Relaxed point defects in CaScYO4 (Pnma)

Each is one defect in a periodic cell, named by the atoms that it adds and removes. Nearby atoms may have rearranged, and its site needn't be the most stable one. Unless it was free, the lattice is the bulk crystal's, which may come from another functional.

Ca in place of one Y atom (Ca25O96Sc24Y23, charge -1), relaxed in r2SCAN:
168
Lattice="-9.369 -9.7757 0 9.369 -9.7757 0 -9.369 0 11.5078" pbc="T T T"
O -3.417 -15.468 0.136
O -3.416 -12.219 0.118
O 5.952 -12.229 0.136
O -3.416 -8.961 0.118
O 5.955 -8.961 0.149
O -3.416 -5.702 0.118
O -0.663 -18.736 0.974
O -0.663 -15.475 0.976
O -0.662 -12.218 0.975
O -0.655 -8.961 0.975
O -0.662 -5.704 0.975
O -0.663 -2.447 0.976
Y 0.923 -17.108 1.266
Y 0.925 -13.845 1.263
Sc -5.271 -12.218 1.281
Sc 4.1 -12.221 1.286
Y -8.447 -10.59 1.266
Y 0.938 -10.592 1.253
Sc -5.265 -8.961 1.288
Sc 4.097 -8.961 1.286
Y 0.938 -7.33 1.253
Sc -5.271 -5.704 1.281
Sc 4.1 -5.701 1.287
Y 0.925 -4.077 1.263
Ca -2.301 -17.107 1.725
Ca -2.3 -13.846 1.727
Ca -2.291 -10.59 1.73
Ca 7.068 -10.59 1.724
Ca -2.291 -7.332 1.73
Ca -2.3 -4.076 1.727
O -7.166 -12.218 2.157
O 2.208 -12.224 2.164
O -7.166 -8.961 2.152
O 2.209 -8.961 2.166
O -7.165 -5.704 2.157
O 2.208 -5.698 2.164
O -4.597 -10.597 2.348
O -4.596 -7.325 2.348
O -4.611 -13.843 2.373
O 4.756 -10.593 2.378
O 4.756 -7.33 2.379
O -4.611 -4.079 2.373
O 0.072 -13.849 3.388
O -9.311 -10.592 3.383
O 0.087 -10.589 3.385
O -9.311 -7.33 3.383
O 0.087 -7.332 3.385
O 0.072 -4.073 3.389
O -2.491 -18.736 3.597
O -2.487 -15.468 3.602
O -2.476 -12.214 3.602
O -2.464 -8.961 3.601
O -2.476 -5.708 3.602
O -2.486 -2.453 3.602
Ca -6.986 -13.837 4.045
Ca 2.391 -10.593 4.039
Ca 2.391 -7.328 4.039
Ca -6.986 -4.084 4.045
Ca -6.992 -10.574 4.057
Ca -6.992 -7.347 4.056
Y -3.757 -17.101 4.506
Sc -0.595 -15.478 4.48
Y -3.764 -13.834 4.505
Sc -9.964 -12.219 4.48
Sc -0.584 -12.213 4.477
Y -3.778 -10.573 4.502
Sc -9.967 -8.961 4.481
Sc -0.578 -8.961 4.484
Y -3.778 -7.347 4.503
Sc -0.584 -5.709 4.477
Y -3.764 -4.086 4.505
Y -3.757 -0.819 4.506
O -5.344 -8.96 4.719
O -5.347 -15.473 4.785
O -5.362 -12.214 4.783
O 4.026 -8.961 4.786
O -5.362 -5.707 4.782
O -5.347 -2.448 4.785
O -8.097 -15.474 5.64
O -8.121 -12.214 5.632
O 1.272 -12.224 5.64
O -8.155 -8.961 5.619
O 1.285 -8.961 5.645
O -8.121 -5.708 5.632
O -1.269 -13.841 5.872
O -10.666 -10.595 5.865
O -1.232 -10.588 5.868
O -10.666 -7.326 5.866
O -1.231 -7.333 5.869
O -1.269 -4.079 5.872
O -4.035 -17.107 6.736
O -4.024 -13.851 6.734
O -13.405 -10.591 6.736
O -3.963 -10.64 6.715
O -3.963 -7.281 6.715
O -4.023 -4.071 6.734
Y -5.619 -18.737 7.016
Y -5.616 -15.459 7.017
Sc -8.782 -13.841 7.035
Y -5.596 -12.167 7.03
Sc -8.778 -10.587 7.038
Sc 0.584 -10.589 7.039
Ca -5.601 -8.961 7.014
Sc -8.777 -7.334 7.038
Sc 0.584 -7.333 7.038
Y -5.596 -5.756 7.03
Sc -8.782 -4.08 7.034
Y -5.616 -2.464 7.016
Ca -2.395 -15.478 7.474
Ca -11.764 -12.219 7.473
Ca -2.38 -12.22 7.469
Ca -11.762 -8.961 7.474
Ca -2.44 -8.961 7.487
Ca -2.38 -5.702 7.469
O -6.891 -17.104 7.917
O -6.892 -13.838 7.909
O -6.935 -10.629 7.942
O -6.935 -7.293 7.942
O -6.893 -4.084 7.909
O -6.891 -0.819 7.917
O -9.438 -15.475 8.127
O -9.47 -12.224 8.116
O -0.069 -12.223 8.127
O -9.458 -8.961 8.122
O -0.078 -8.961 8.127
O -9.47 -5.698 8.116
O -4.765 -15.476 9.149
O -14.134 -12.221 9.149
O -14.134 -8.961 9.147
O -4.761 -12.219 9.16
O -4.742 -8.961 9.191
O -4.761 -5.703 9.16
O -11.58 -13.851 9.36
O -2.211 -13.847 9.361
O -11.583 -10.589 9.356
O -2.206 -10.592 9.374
O -11.583 -7.333 9.356
O -2.206 -7.33 9.374
Ca -7.064 -8.961 9.717
Ca -7.075 -15.475 9.79
Ca -7.077 -12.212 9.784
Ca -16.439 -8.961 9.798
Ca -7.077 -5.71 9.784
Ca -7.075 -2.447 9.79
Sc -13.471 -13.852 10.237
Sc -4.102 -13.845 10.237
Y -10.299 -12.217 10.249
Sc -13.472 -10.59 10.234
Sc -4.106 -10.582 10.24
Y -10.291 -8.961 10.25
Y -0.925 -8.961 10.25
Sc -13.472 -7.332 10.234
Sc -4.106 -7.34 10.24
Y -10.299 -5.705 10.25
Y -10.297 -15.478 10.254
Y -10.297 -2.444 10.254
O -8.705 -17.105 10.542
O -8.709 -13.847 10.539
O -8.716 -10.592 10.537
O -8.715 -7.33 10.536
O -8.709 -4.075 10.539
O -8.705 -0.817 10.542
O -5.955 -13.852 11.397
O -15.323 -10.59 11.391
O -5.958 -10.598 11.412
O -15.323 -7.333 11.391
O -5.958 -7.325 11.412
O -5.955 -4.071 11.397
